Relaxed structures from a DFT study of the Σ9 (111)/(-1-15)[1-10] asymmetric tilt grain boundary in CsCl-type IrAl

They can include metastable forms and reference structures, such as a clean host or a free molecule. Learned potentials proposed many of the starting structures, and made any amorphous part.

One form of the boundary (49 Al and 49 Ir atoms), relaxed in r2SCAN:
98
Lattice="4.2336 0 0 2.1168 10.9992 -0.0064 -2.1168 -4.7793 29.2453" pbc="T T T"
Ir 2.117 0 0
Ir 2.117 7.344 0.023
Al 2.117 2.425 0.826
Al 4.234 6.125 0.89
Al 2.117 9.785 0.915
Ir 4.234 1.213 1.7
Ir 2.117 4.886 1.663
Ir 4.234 8.569 1.747
Al 4.234 3.668 2.555
Al 2.117 7.358 2.625
Al 2.117 -0.027 2.653
Ir 2.117 2.431 3.375
Ir 4.234 6.129 3.401
Ir 2.117 9.768 3.498
Al 2.117 4.91 4.186
Al 4.234 1.193 4.278
Al 4.234 8.555 4.483
Ir 4.234 3.689 5.042
Ir 2.117 -0.061 5.245
Ir 2.117 7.334 5.165
Al 2.117 2.541 5.995
Al 4.234 6.42 6.396
Ir 2.117 4.944 6.621
Al 2.117 9.612 6.597
Ir 0 1.334 6.708
Al 4.234 3.632 7.726
Al 2.117 0.602 7.811
Ir 2.117 7.323 7.967
Ir 4.234 9.264 8.546
Al 2.117 4.809 8.989
Ir 0 0.264 9.23
Al 4.234 6.797 9.312
Ir 2.117 2.309 9.768
Al 2.117 8.877 9.938
Ir 4.234 4.359 10.286
Al 2.117 -0.15 10.561
Ir 2.117 6.425 10.88
Al 0 1.914 11.097
Ir 4.234 8.416 11.445
Al 2.117 3.927 11.729
Ir 0 -0.553 12.062
Al 4.234 5.964 12.281
Ir 2.117 1.475 12.638
Al 2.117 8.019 12.879
Ir 4.234 3.517 13.187
Al 2.117 -0.969 13.463
Ir 2.117 5.561 13.739
Al 0 1.071 14.046
Ir 4.234 7.585 14.319
Al 2.117 3.102 14.621
Ir 0 -1.382 14.923
Al 4.234 5.132 15.196
Ir 2.117 0.642 15.503
Al 2.117 7.172 15.779
Ir 0 2.687 16.056
Al 2.117 -1.816 16.363
Ir 2.117 4.728 16.605
Al 0 0.24 16.962
Ir 4.234 6.756 17.18
Al 2.117 2.276 17.514
Ir 0 -2.213 17.798
Al 4.234 4.289 18.146
Ir 2.117 -0.222 18.362
Al 2.117 6.353 18.681
Ir 0 1.844 18.957
Al 2.117 -2.674 19.304
Ir 2.117 3.894 19.474
Al 0 -0.594 19.931
Ir 4.234 5.939 20.013
Al 2.117 1.394 20.254
Ir 0 -3.061 20.697
Ir 2.117 -1.12 21.275
Al 2.117 5.601 21.431
Al 0 2.571 21.517
Ir 4.234 4.869 22.534
Al 2.117 -3.409 22.645
Ir 2.117 1.259 22.622
Al 0 -0.217 22.847
Al 2.117 3.662 23.247
Ir 2.117 6.264 23.998
Ir 2.117 -1.131 24.078
Ir 0 2.514 24.2
Al 0 -2.352 24.76
Al 0 5.01 24.965
Al 2.117 1.293 25.057
Ir 2.117 -3.565 25.745
Ir 0 0.074 25.841
Ir 2.117 3.772 25.868
Al 2.117 -1.155 26.617
Al 2.117 6.23 26.589
Al 0 2.535 26.688
Ir 0 -2.366 27.495
Ir 0 4.99 27.542
Ir 2.117 1.317 27.579
Al 2.117 -3.582 28.327
Al 0 0.078 28.352
Al 2.117 3.778 28.416
Ir 2.117 -1.141 29.219

One form of the boundary (49 Al and 49 Ir atoms), relaxed in r2SCAN:
98
Lattice="4.2336 0 0 2.1168 10.9992 -0.0044 0 -1.1263 29.2492" pbc="T T T"
Ir 1.058 1.82 0.013
Ir 3.175 5.5 0
Al 3.175 0.605 0.9
Al 1.058 4.259 0.87
Al 3.175 7.968 0.862
Ir 3.175 3.04 1.718
Ir 5.292 6.727 1.67
Ir 3.175 10.397 1.723
Al 3.175 5.505 2.568
Al 5.292 9.191 2.607
Al 1.058 1.797 2.663
Ir 1.058 4.262 3.392
Ir 3.175 7.965 3.391
Ir 3.175 0.596 3.492
Al 5.292 6.749 4.19
Al 3.175 3.018 4.289
Al 3.175 10.383 4.469
Ir 3.175 5.523 5.049
Ir 5.292 9.168 5.161
Ir 1.058 1.764 5.25
Al 1.058 4.374 6.009
Al 3.175 8.255 6.391
Al 3.175 0.442 6.601
Ir 5.292 6.779 6.624
Ir 3.175 3.165 6.715
Al 3.175 5.466 7.73
Al 1.058 2.43 7.816
Ir 5.292 9.154 7.967
Ir 1.058 0.094 8.549
Al 5.292 6.638 8.992
Ir 3.175 2.093 9.234
Al 3.175 8.627 9.313
Ir 1.058 4.138 9.772
Al 3.175 -0.293 9.942
Ir 3.175 6.189 10.288
Al 1.058 1.679 10.565
Ir 5.292 8.255 10.882
Al 3.175 3.743 11.1
Ir 3.175 10.245 11.448
Al 5.292 5.756 11.732
Ir 3.175 1.276 12.066
Al 3.175 7.793 12.283
Ir 1.058 3.304 12.641
Al 5.292 9.848 12.882
Ir 3.175 5.346 13.19
Al 1.058 0.86 13.467
Ir 5.292 7.391 13.742
Al 3.175 2.9 14.049
Ir 3.175 9.414 14.322
Al 1.058 4.931 14.624
Ir 3.175 0.447 14.926
Al 3.175 6.961 15.199
Ir 1.058 2.471 15.507
Al 5.292 9.001 15.782
Ir 3.175 4.515 16.059
Al 1.058 0.013 16.367
Ir 5.292 6.557 16.607
Al 3.175 2.068 16.965
Ir 3.175 8.585 17.183
Al 1.058 4.105 17.517
Ir 3.175 -0.383 17.801
Al 3.175 6.118 18.149
Ir 1.058 1.606 18.367
Al 5.292 8.182 18.683
Ir 3.175 3.672 18.96
Al 3.175 10.154 19.307
Ir 5.292 5.723 19.477
Al 3.175 1.234 19.936
Ir 3.175 7.768 20.014
Al 1.058 3.223 20.257
Ir 5.292 9.767 20.7
Ir 1.058 0.707 21.282
Al 5.292 7.431 21.432
Al 3.175 4.395 21.519
Ir 3.175 6.696 22.534
Ir 1.058 3.082 22.624
Al 3.175 9.419 22.648
Al 3.175 1.607 22.858
Al 5.292 5.487 23.24
Ir 5.292 8.097 23.998
Ir 1.058 0.694 24.088
Ir 3.175 4.338 24.199
Al 3.175 -0.522 24.78
Al 3.175 6.843 24.959
Al 1.058 3.112 25.059
Ir 3.175 9.265 25.757
Ir 3.175 1.896 25.858
Ir 5.292 5.599 25.856
Al 1.058 0.67 26.642
Al 5.292 8.065 26.585
Al 3.175 4.356 26.681
Ir 3.175 -0.536 27.526
Ir 3.175 6.822 27.53
Ir 1.058 3.134 27.579
Al 3.175 9.256 28.349
Al 3.175 1.893 28.387
Al 5.292 5.602 28.378
Ir 5.292 8.041 29.236

One form of the boundary (88 Al and 88 Ir atoms), relaxed in r2SCAN:
176
Lattice="8.4672 0 0.0008 2.1168 10.9992 0.0036 -0.0117 -2.7758 26.3958" pbc="T T T"
Al 6.349 0 0.004
Al 2.121 7.319 0.039
Al 6.347 7.317 0.024
Ir 2.12 2.458 0.812
Ir 6.347 2.457 0.813
Ir 4.233 6.104 0.869
Ir 8.468 6.106 0.863
Ir 2.12 9.767 0.86
Ir 6.347 9.769 0.861
Al 4.236 1.23 1.713
Al 8.465 1.227 1.706
Al 6.344 4.903 1.749
Al 2.123 4.903 1.754
Al 4.235 8.527 1.789
Al 8.466 8.532 1.768
Ir 2.113 -0.013 2.53
Ir 6.353 -0.008 2.537
Ir 8.467 3.683 2.544
Ir 4.233 3.683 2.571
Ir 2.124 7.32 2.604
Ir 6.343 7.32 2.599
Al 2.121 2.46 3.336
Al 6.345 2.46 3.34
Al 2.106 9.737 3.438
Al 6.361 9.746 3.436
Al 8.466 6.125 3.499
Al 4.234 6.101 3.586
Ir 4.235 1.211 4.215
Ir 8.463 1.212 4.208
Ir 2.126 4.913 4.333
Ir 6.34 4.914 4.335
Ir 8.467 8.553 4.289
Ir 4.235 8.489 4.354
Al 2.118 0.039 5.14
Al 6.346 0.018 5.22
Al 8.462 3.694 5.321
Al 4.235 3.892 5.495
Ir 2.122 2.442 5.77
Ir 6.341 2.434 5.78
Al 6.079 7.138 5.799
Al 2.378 7.154 5.78
Ir 2.094 9.836 5.903
Ir 6.371 9.82 5.903
Ir 8.466 6.129 5.978
Al 4.22 1.129 6.92
Al 8.475 1.159 6.907
Al 8.464 8.615 6.892
Al 4.23 9.114 6.976
Ir 2.234 4.839 7.135
Ir 6.231 4.824 7.148
Ir 4.229 6.796 7.764
Al 2.117 2.403 8.138
Al 6.343 2.367 8.15
Al 8.465 4.536 8.381
Ir 2.091 8.82 8.385
Ir 6.366 8.817 8.388
Al 4.231 4.313 8.543
Ir 6.342 -0.178 8.85
Ir 2.115 -0.091 8.895
Al 2.017 6.444 9.061
Al 6.438 6.439 9.063
Ir 8.466 1.943 9.42
Ir 4.227 1.892 9.454
Al 4.228 8.41 9.728
Al 8.463 8.361 9.706
Ir 2.102 3.994 10.03
Ir 6.355 3.979 10.039
Al 8.456 -0.516 10.234
Al 4.237 -0.544 10.253
Ir 4.231 5.971 10.621
Ir 8.461 5.958 10.616
Al 6.353 1.454 10.849
Al 2.106 1.49 10.888
Ir 2.112 8.002 11.204
Ir 6.346 7.999 11.206
Al 4.229 3.523 11.441
Al 8.463 3.518 11.445
Ir 2.109 -0.969 11.766
Ir 6.349 -0.975 11.762
Al 2.116 5.572 12.047
Al 6.342 5.568 12.051
Ir 4.233 1.064 12.331
Ir 8.459 1.065 12.329
Al 4.23 7.582 12.623
Al 8.461 7.571 12.623
Ir 2.112 3.116 12.88
Ir 6.347 3.107 12.889
Al -0.005 -1.384 13.198
Al 4.229 -1.384 13.198
Ir 4.228 5.124 13.508
Ir 8.463 5.115 13.517
Al 6.345 0.649 13.774
Al 2.114 0.66 13.773
Ir 2.116 7.167 14.068
Ir 6.342 7.167 14.066
Al 4.233 2.663 14.346
Al 8.459 2.659 14.35
Ir 4.226 9.206 14.635
Ir 8.465 9.2 14.631
Al 2.112 4.713 14.951
Al 6.346 4.708 14.956
Ir 4.229 0.233 15.19
Ir 8.462 0.229 15.193
Al 8.469 6.741 15.509
Al 4.222 6.777 15.548
Ir 2.114 2.273 15.781
Ir 6.344 2.261 15.776
Al 6.338 8.776 16.143
Al 2.119 8.747 16.163
Ir 8.472 4.237 16.367
Ir 4.22 4.252 16.358
Al 6.347 -0.178 16.668
Al 2.112 -0.13 16.691
Ir 6.348 6.34 16.942
Ir 2.109 6.289 16.977
Al 4.136 1.792 17.333
Al 8.558 1.788 17.336
Ir 8.459 8.322 17.501
Ir 4.232 8.409 17.547
Al 6.344 3.918 17.854
Ir 4.208 -0.586 18.009
Ir 8.484 -0.589 18.012
Al 2.11 3.695 18.016
Al 4.232 5.865 18.246
Al 8.458 5.829 18.258
Ir 6.346 1.436 18.633
Ir 4.344 3.407 19.249
Ir 8.341 3.393 19.262
Al 6.345 -0.882 19.42
Al 2.11 -0.383 19.505
Al 2.1 7.073 19.489
Al 6.355 7.102 19.476
Ir 2.108 2.102 20.418
Ir 4.204 -1.589 20.494
Ir 8.481 -1.605 20.494
Al 4.496 1.093 20.597
Al 8.196 1.078 20.617
Ir 4.234 5.797 20.617
Ir 8.453 5.789 20.626
Al 6.34 4.34 20.902
Al 2.113 4.537 21.075
Al 4.229 8.214 21.177
Al 8.457 8.193 21.257
Ir 6.34 -0.257 22.043
Ir 2.108 -0.321 22.108
Ir 4.234 3.318 22.062
Ir 8.449 3.318 22.063
Ir 2.111 7.019 22.189
Ir 6.34 7.021 22.181
Al 6.34 2.131 22.811
Al 2.109 2.107 22.897
Al 4.214 -1.514 22.961
Al 8.469 -1.505 22.959
Al 4.23 5.771 23.056
Al 8.454 5.772 23.06
Ir 4.231 0.912 23.798
Ir 8.451 0.912 23.793
Ir 6.342 4.549 23.826
Ir 2.108 4.549 23.852
Ir 4.222 8.239 23.86
Ir 8.461 8.245 23.866
Al 2.109 -0.3 24.628
Al 6.34 -0.296 24.608
Al 4.231 3.329 24.648
Al 8.452 3.329 24.643
Al 2.11 7.004 24.691
Al 6.339 7.002 24.684
Ir 4.228 -1.537 25.536
Ir 8.455 -1.536 25.537
Ir 2.106 2.125 25.534
Ir 6.342 2.127 25.527
Ir 4.227 5.775 25.584
Ir 8.455 5.774 25.584
Al 2.109 -2.767 26.389
Al 4.228 0.915 26.373
Al 8.454 0.913 26.358

One form of the boundary (51 Al and 51 Ir atoms), relaxed in r2SCAN:
102
Lattice="4.2336 0 0 2.1168 10.9992 -0.0053 2.1168 0.3009 30.5395" pbc="T T T"
Ir 1.058 1.815 0.013
Ir 3.175 5.5 0
Al 3.175 7.946 0.848
Al 3.175 0.614 0.889
Al 1.058 4.273 0.884
Ir 3.175 3.052 1.728
Ir 5.292 6.721 1.692
Ir 3.175 10.391 1.701
Al 1.058 1.833 2.64
Al 3.175 5.494 2.586
Al 5.292 9.173 2.595
Ir 1.058 4.27 3.442
Ir 3.175 7.943 3.395
Ir 3.175 0.617 3.453
Al 3.175 3.041 4.349
Al 5.292 6.73 4.27
Al 3.175 10.391 4.283
Ir 3.175 5.512 5.097
Ir 5.292 9.155 5.111
Ir 1.058 1.813 5.21
Al 3.175 7.937 6.086
Al 5.292 4.29 6.197
Al 3.175 0.615 6.31
Ir 3.175 3.138 6.812
Ir 5.292 6.762 6.763
Ir 3.175 10.314 6.753
Al 3.175 5.585 7.809
Al 5.292 9.064 8.022
Ir 1.058 2.064 8.082
Al 3.175 10.808 9.076
Ir 5.292 6.327 9.316
Al 3.175 1.931 9.4
Ir 3.175 8.392 9.787
Al 5.292 3.883 9.884
Ir 5.292 10.391 10.4
Al 3.175 5.832 10.585
Ir 1.058 1.433 10.969
Al 5.292 7.94 11.189
Ir 3.175 3.44 11.507
Al 3.175 9.939 11.793
Ir 5.292 5.46 12.115
Al 3.175 1.003 12.369
Ir 3.175 7.49 12.665
Al 5.292 3.035 12.945
Ir 5.292 9.529 13.265
Al 3.175 5.04 13.52
Ir 1.058 0.572 13.829
Al 5.292 7.071 14.093
Ir 3.175 2.597 14.422
Al 3.175 9.106 14.681
Ir 5.292 4.625 14.991
Al 5.292 11.142 15.265
Ir 3.175 6.66 15.548
Al 5.292 2.179 15.858
Ir 5.292 8.688 16.118
Al 3.175 4.214 16.447
Ir 7.409 10.714 16.71
Al 5.292 6.245 17.02
Ir 3.175 1.756 17.274
Al 3.175 8.251 17.595
Ir 5.292 3.795 17.874
Al 5.292 10.282 18.171
Ir 3.175 5.825 18.425
Al 5.292 1.346 18.746
Ir 5.292 7.846 19.033
Al 3.175 3.345 19.351
Ir 7.409 9.853 19.57
Al 5.292 5.453 19.955
Ir 3.175 0.895 20.139
Al 3.175 7.403 20.656
Ir 5.292 2.894 20.753
Al 5.292 9.354 21.139
Ir 3.175 4.958 21.224
Al 5.292 0.478 21.464
Al 3.175 2.221 22.518
Ir 7.409 9.222 22.458
Al 5.292 5.7 22.731
Ir 5.292 8.147 23.728
Ir 5.292 0.971 23.787
Ir 3.175 4.524 23.776
Al 5.292 10.671 24.229
Al 3.175 6.995 24.343
Al 5.292 3.348 24.454
Ir 7.409 9.473 25.33
Ir 3.175 2.131 25.428
Ir 5.292 5.774 25.443
Al 5.292 8.244 26.19
Al 5.292 0.894 26.256
Al 3.175 4.555 26.269
Ir 5.292 3.342 27.145
Ir 7.409 7.015 27.097
Ir 5.292 10.669 27.087
Al 3.175 2.113 27.944
Al 7.409 9.453 27.9
Al 5.292 5.792 27.954
Ir 5.292 0.895 28.838
Ir 3.175 4.565 28.848
Ir 5.292 8.233 28.812
Al 5.292 3.339 29.691
Al 7.409 7.013 29.656
Al 5.292 10.672 29.651
Ir 7.409 9.471 30.526

One form of the boundary (96 Al and 96 Ir atoms), relaxed in r2SCAN:
192
Lattice="8.4672 0 0.0007 2.1168 10.9992 -0.0005 0.0339 0.096 28.7855" pbc="T T T"
Ir 3.177 1.838 0.006
Ir 1.058 5.5 0
Ir 5.292 5.5 0
Ir 3.174 9.16 0.003
Al 1.06 0.611 0.846
Al 5.289 0.618 0.873
Al 3.179 4.283 0.906
Al 7.405 4.276 0.864
Al 5.285 7.941 0.871
Al 9.532 7.936 0.896
Ir 1.063 3.059 1.692
Ir 5.287 3.06 1.726
Ir 3.173 6.707 1.725
Ir 7.41 6.714 1.676
Ir 5.292 10.397 1.701
Ir 9.522 10.392 1.709
Al 3.184 1.842 2.616
Al 7.397 1.835 2.602
Al 1.068 5.499 2.63
Al 5.282 5.498 2.613
Al 3.177 9.152 2.616
Al 7.403 9.169 2.571
Ir 1.054 0.603 3.382
Ir 5.289 0.634 3.43
Ir 7.4 4.26 3.423
Ir 5.267 7.946 3.402
Ir 9.549 7.942 3.426
Ir 3.186 4.273 3.474
Al 1.056 3.067 4.227
Al 7.416 6.743 4.167
Al 5.309 10.36 4.296
Al 9.506 10.355 4.3
Al 3.155 6.7 4.442
Al 5.279 3.093 4.471
Ir 7.407 9.157 5.054
Ir 3.19 1.841 5.168
Ir 7.38 1.838 5.151
Ir 9.519 5.487 5.194
Ir 5.295 5.552 5.153
Ir 3.177 9.115 5.188
Al 1.054 0.599 5.974
Al 5.291 0.755 6.128
Al 7.239 4.206 6.315
Al 3.254 4.431 6.301
Ir 7.409 6.722 6.551
Ir 1.045 3.026 6.675
Al 4.941 7.673 6.685
Al 9.877 7.666 6.66
Ir 5.326 10.363 6.773
Ir 9.489 10.356 6.774
Al 7.407 9.195 7.588
Al 2.969 1.554 7.826
Al 3.179 9.604 7.84
Al 7.645 1.521 7.861
Ir 5.328 5.264 7.98
Ir 1.066 5.377 8.047
Ir 3.181 7.252 8.644
Ir 5.294 0.511 8.725
Al 5.309 2.96 8.767
Al 1.078 2.881 9.048
Ir 7.434 7.227 8.978
Al 3.204 4.78 9.322
Ir 5.33 9.212 9.259
Ir 9.513 9.24 9.276
Al 7.42 4.738 9.361
Ir 1.075 0.303 9.757
Al 5.268 6.811 10.069
Al 9.579 6.85 10.119
Ir 3.232 2.333 10.246
Ir 7.39 2.328 10.277
Al 3.193 8.851 10.623
Al 7.423 9.017 10.675
Ir 5.308 4.362 10.914
Ir 1.085 4.396 10.953
Al 5.373 10.899 11.076
Al 9.49 10.899 11.104
Ir 3.198 6.382 11.534
Ir 7.426 6.385 11.616
Al 5.307 1.813 11.652
Al 1.079 1.887 11.744
Ir 5.309 8.431 12.127
Ir 9.546 8.442 12.143
Al 3.206 3.916 12.32
Al 7.418 3.932 12.336
Ir 3.193 10.454 12.665
Ir 7.431 10.457 12.716
Al 5.318 5.98 12.96
Al 9.536 5.994 12.975
Ir 3.208 1.477 13.166
Ir 7.414 1.475 13.204
Al 3.197 8.015 13.544
Al 7.423 8.012 13.572
Ir 1.075 3.506 13.774
Ir 5.313 3.506 13.772
Al 5.305 10.03 14.099
Al 9.549 10.039 14.134
Ir 7.426 5.54 14.423
Ir 3.195 5.554 14.363
Al 1.071 1.054 14.652
Al 5.315 1.063 14.686
Ir 5.307 7.588 15.013
Ir 9.546 7.587 15.011
Al 3.197 3.081 15.214
Al 7.424 3.079 15.242
Ir 3.206 9.619 15.581
Ir 7.413 9.616 15.62
Al 1.085 5.1 15.81
Al 5.302 5.114 15.826
Ir 3.19 0.636 16.07
Ir 7.428 0.639 16.121
Al 3.202 7.161 16.45
Al 7.414 7.177 16.466
Ir 1.074 2.651 16.642
Ir 5.312 2.662 16.659
Al 9.542 9.207 17.042
Al 5.313 9.281 17.134
Ir 3.194 4.709 17.17
Ir 7.423 4.711 17.252
Al 1.13 0.195 17.681
Al 5.247 0.195 17.709
Ir 9.536 6.698 17.833
Ir 5.312 6.731 17.871
Al 3.198 2.077 18.11
Al 7.428 2.242 18.163
Ir 3.231 8.765 18.508
Ir 7.388 8.76 18.54
Al 1.042 4.243 18.666
Al 5.353 4.283 18.717
Ir 9.545 10.79 19.029
Al 3.2 6.355 19.425
Ir 1.107 1.853 19.509
Ir 5.29 1.882 19.526
Al 7.416 6.313 19.464
Al 9.542 8.213 19.737
Ir 3.186 3.866 19.807
Al 5.311 8.133 20.018
Ir 7.44 3.842 20.142
Ir 5.327 10.582 20.06
Ir 9.554 5.717 20.738
Ir 5.292 5.83 20.806
Al 7.442 1.489 20.946
Al 2.975 9.572 20.925
Al 7.651 9.54 20.96
Al 3.213 1.898 21.198
Ir 1.131 0.738 22.012
Ir 5.294 0.731 22.013
Al 0.743 3.427 22.126
Al 5.679 3.42 22.101
Ir 9.575 8.067 22.11
Ir 3.211 4.372 22.234
Al 7.366 6.662 22.485
Al 3.381 6.887 22.471
Al 5.329 10.338 22.658
Al 9.566 10.495 22.811
Ir 7.444 1.978 23.598
Ir 5.326 5.541 23.633
Ir 1.102 5.607 23.592
Ir 3.241 9.256 23.634
Ir 7.431 9.253 23.617
Ir 3.214 1.936 23.731
Al 7.466 4.393 24.343
Al 5.341 8.001 24.314
Al 1.114 0.738 24.486
Al 5.312 0.733 24.489
Al 3.204 4.351 24.618
Al 9.564 8.027 24.558
Ir 7.434 6.821 25.311
Ir 5.353 3.148 25.383
Ir 1.071 3.152 25.359
Ir 3.22 6.834 25.362
Ir 5.331 10.46 25.355
Ir 9.566 10.49 25.403
Al 3.217 1.924 26.215
Al 7.444 1.941 26.169
Al 5.338 5.595 26.173
Al 9.552 5.595 26.156
Al 3.224 9.258 26.184
Al 7.436 9.252 26.169
Ir 1.099 0.702 27.076
Ir 5.329 0.696 27.085
Ir 3.211 4.38 27.11
Ir 7.447 4.386 27.061
Ir 5.333 8.033 27.059
Ir 9.558 8.034 27.094
Al 1.088 3.157 27.89
Al 5.335 3.153 27.915
Al 3.215 6.817 27.922
Al 7.441 6.81 27.88
Al 5.332 10.476 27.912
Al 9.56 10.483 27.939
Ir 7.447 1.933 28.782
Ir 7.443 9.255 28.779
